Relaxed structures from a DFT study of Si2H6 adsorbed on Rh(111) precovered with 1.3 acac per nm²

They can include metastable forms and reference structures, such as a clean host or a free molecule. Learned potentials proposed many of the starting structures, and made any amorphous part.

A slab (C10H20O4Rh100Si2), relaxed in rev-vdW-DF2 with the first 50 atoms held:
136
Lattice="13.4753 0 0 -6.7377 11.67 0 0 0 27.5" pbc="T T F"
Rh 0 1.556 6
Rh 2.695 1.556 6
Rh 5.39 1.556 6
Rh 8.085 1.556 6
Rh 10.78 1.556 6
Rh -1.347 3.89 6
Rh 1.348 3.89 6
Rh 4.043 3.89 6
Rh 6.738 3.89 6
Rh 9.433 3.89 6
Rh -2.695 6.224 6
Rh 0 6.224 6
Rh 2.695 6.224 6
Rh 5.39 6.224 6
Rh 8.085 6.224 6
Rh -4.043 8.558 6
Rh -1.347 8.558 6
Rh 1.348 8.558 6
Rh 4.043 8.558 6
Rh 6.738 8.558 6
Rh -5.39 10.892 6
Rh -2.695 10.892 6
Rh 0 10.892 6
Rh 2.695 10.892 6
Rh 5.39 10.892 6
Rh 1.348 0.778 8.2
Rh 4.043 0.778 8.2
Rh 6.738 0.778 8.2
Rh 9.433 0.778 8.2
Rh 12.128 0.778 8.2
Rh 0 3.112 8.2
Rh 2.695 3.112 8.2
Rh 5.39 3.112 8.2
Rh 8.085 3.112 8.2
Rh 10.78 3.112 8.2
Rh -1.347 5.446 8.2
Rh 1.348 5.446 8.2
Rh 4.043 5.446 8.2
Rh 6.738 5.446 8.2
Rh 9.433 5.446 8.2
Rh -2.695 7.78 8.2
Rh 0 7.78 8.2
Rh 2.695 7.78 8.2
Rh 5.39 7.78 8.2
Rh 8.085 7.78 8.2
Rh -4.043 10.114 8.2
Rh -1.347 10.114 8.2
Rh 1.348 10.114 8.2
Rh 4.043 10.114 8.2
Rh 6.738 10.114 8.2
Rh 8.072 0.01 10.345
Rh 1.34 2.332 10.349
Rh 4.042 2.339 10.346
Rh -0.004 4.664 10.349
Rh -1.351 6.997 10.342
Rh -2.699 9.33 10.348
Rh 10.787 0.002 10.402
Rh 6.74 2.337 10.35
Rh 9.438 2.334 10.376
Rh 12.108 2.314 10.365
Rh 2.693 4.68 10.351
Rh 5.398 4.682 10.358
Rh 8.107 4.667 10.414
Rh 10.78 4.659 10.353
Rh 1.324 6.996 10.407
Rh 4.041 7.007 10.363
Rh 6.746 7.008 10.383
Rh 9.431 6.976 10.386
Rh 0.008 9.338 10.356
Rh 2.706 9.338 10.372
Rh 5.403 9.319 10.421
Rh 8.08 9.329 10.361
Rh -6.716 11.66 10.384
Rh -4.045 11.666 10.352
Rh -1.376 11.657 10.402
Rh 0.018 1.613 12.54
Rh 2.71 1.622 12.511
Rh 5.37 1.589 12.522
Rh 8.04 1.583 12.533
Rh -1.321 3.88 12.536
Rh 1.369 3.898 12.511
Rh 4.051 3.907 12.526
Rh 6.714 3.883 12.523
Rh 5.37 6.215 12.521
Rh -2.671 6.292 12.524
Rh -4.025 8.566 12.518
Rh -1.325 8.601 12.5
Rh 10.78 1.59 12.606
Rh -0.028 6.227 12.611
Rh 2.681 6.192 12.552
Rh 8.101 6.223 12.568
Rh 1.302 8.557 12.559
Rh -2.719 10.917 12.607
Rh -0.043 10.893 12.557
Rh 2.648 10.909 12.595
Rh 5.416 10.897 12.608
Rh -5.365 10.965 12.58
Rh 9.447 3.885 12.698
Rh 4.044 8.541 12.675
Rh 6.775 8.535 12.766
H 13.368 0.096 13.577
H 2.697 7.714 13.575
H 1.327 11.642 13.561
O -1.454 5.923 14.255
Si 4.018 10.222 14.288
O -4.11 10.565 14.277
C -1.668 4.567 14.486
C -4.288 9.201 14.492
O 10.539 1.879 14.641
C 10.349 4.281 14.634
O 8 6.469 14.607
C 7.741 8.864 14.69
C 9.817 2.966 14.843
C 7.258 7.526 14.875
H 9.756 5.108 15.048
H 0.329 4.215 15.232
H -2.255 8.88 15.157
H 7.159 9.66 15.174
H 7.97 1.937 15.291
H 5.451 6.425 15.294
H -0.831 2.883 15.548
C -0.712 3.973 15.497
H -3.376 7.537 15.533
C -3.283 8.628 15.467
H 7.938 3.702 15.633
C 8.557 2.795 15.654
C 6.047 7.246 15.726
H 5.406 8.126 15.85
H -0.927 4.406 16.492
H -3.46 9.07 16.465
Si 3.827 10.699 16.592
H 8.846 2.583 16.7
H 6.4 6.916 16.719
H 2.538 11.41 16.825
H 4.98 11.554 17.001
H 3.846 9.436 17.389

A slab (C10H20O4Rh100Si2), relaxed in rev-vdW-DF2 with the first 50 atoms held:
136
Lattice="13.4753 0 0 -6.7377 11.67 0 0 0 27.5" pbc="T T F"
Rh 0 1.556 6
Rh 2.695 1.556 6
Rh 5.39 1.556 6
Rh 8.085 1.556 6
Rh 10.78 1.556 6
Rh -1.347 3.89 6
Rh 1.348 3.89 6
Rh 4.043 3.89 6
Rh 6.738 3.89 6
Rh 9.433 3.89 6
Rh -2.695 6.224 6
Rh 0 6.224 6
Rh 2.695 6.224 6
Rh 5.39 6.224 6
Rh 8.085 6.224 6
Rh -4.043 8.558 6
Rh -1.347 8.558 6
Rh 1.348 8.558 6
Rh 4.043 8.558 6
Rh 6.738 8.558 6
Rh -5.39 10.892 6
Rh -2.695 10.892 6
Rh 0 10.892 6
Rh 2.695 10.892 6
Rh 5.39 10.892 6
Rh 1.348 0.778 8.2
Rh 4.043 0.778 8.2
Rh 6.738 0.778 8.2
Rh 9.433 0.778 8.2
Rh 12.128 0.778 8.2
Rh 0 3.112 8.2
Rh 2.695 3.112 8.2
Rh 5.39 3.112 8.2
Rh 8.085 3.112 8.2
Rh 10.78 3.112 8.2
Rh -1.347 5.446 8.2
Rh 1.348 5.446 8.2
Rh 4.043 5.446 8.2
Rh 6.738 5.446 8.2
Rh 9.433 5.446 8.2
Rh -2.695 7.78 8.2
Rh 0 7.78 8.2
Rh 2.695 7.78 8.2
Rh 5.39 7.78 8.2
Rh 8.085 7.78 8.2
Rh -4.043 10.114 8.2
Rh -1.347 10.114 8.2
Rh 1.348 10.114 8.2
Rh 4.043 10.114 8.2
Rh 6.738 10.114 8.2
Rh -1.353 6.996 10.349
Rh -4.042 11.666 10.349
Rh 8.085 0.003 10.356
Rh 10.789 0.009 10.389
Rh 1.342 2.333 10.351
Rh 4.044 2.338 10.35
Rh 6.742 2.339 10.352
Rh 9.436 2.34 10.371
Rh 12.11 2.319 10.366
Rh -0.004 4.663 10.353
Rh 2.693 4.674 10.354
Rh 5.401 4.676 10.357
Rh 8.108 4.668 10.421
Rh 10.782 4.66 10.358
Rh 1.318 6.989 10.399
Rh 4.042 7.004 10.356
Rh 6.752 7.003 10.379
Rh 9.43 6.974 10.397
Rh -2.7 9.329 10.355
Rh -0.002 9.338 10.353
Rh 2.702 9.337 10.355
Rh 5.414 9.32 10.391
Rh 8.088 9.326 10.357
Rh -6.723 11.653 10.388
Rh -1.376 11.657 10.398
Rh 8.057 1.543 12.514
Rh 0.011 1.577 12.514
Rh 2.706 1.614 12.512
Rh 5.39 1.577 12.525
Rh -1.317 3.875 12.539
Rh 1.372 3.898 12.515
Rh 4.05 3.904 12.527
Rh 6.717 3.881 12.527
Rh 2.687 6.23 12.529
Rh 5.357 6.218 12.519
Rh -2.668 6.295 12.538
Rh -4.029 8.571 12.533
Rh -1.314 8.604 12.508
Rh 1.361 8.578 12.531
Rh 4.033 8.561 12.529
Rh -0.002 10.899 12.531
Rh 2.684 10.878 12.527
Rh 5.396 10.886 12.523
Rh 10.788 1.542 12.601
Rh -0.009 6.237 12.612
Rh 8.093 6.225 12.583
Rh -2.711 10.92 12.605
Rh -5.387 10.974 12.555
Rh 9.449 3.875 12.69
Rh 6.744 8.565 12.725
O -1.467 5.904 14.267
O -4.18 10.601 14.257
C -1.683 4.551 14.493
C -4.367 9.243 14.489
O 10.526 1.852 14.608
C 10.334 4.257 14.636
O 7.905 6.521 14.609
C 7.657 8.919 14.663
C 9.801 2.936 14.814
C 7.155 7.587 14.834
H 9.735 5.078 15.053
H 7.069 9.723 15.127
H 7.95 1.893 15.191
H 0.321 4.19 15.217
H 5.342 6.486 15.226
H -2.348 8.94 15.198
H -0.833 2.845 15.511
C -0.717 3.936 15.482
H -3.467 7.583 15.534
C -3.379 8.675 15.482
C 8.529 2.738 15.599
H 7.907 3.644 15.606
C 5.904 7.341 15.638
H 5.25 8.223 15.671
H -0.924 4.339 16.491
H -3.584 9.105 16.48
H 8.802 2.48 16.638
H 6.204 7.074 16.667
H -0.986 7.012 16.923
H 8.948 6.09 17.398
H 10.339 4.21 18.018
Si -1.575 6.982 18.293
Si 9.989 5.622 18.364
H -1.928 8.373 18.705
H -0.558 6.447 19.249
H 9.402 5.634 19.737
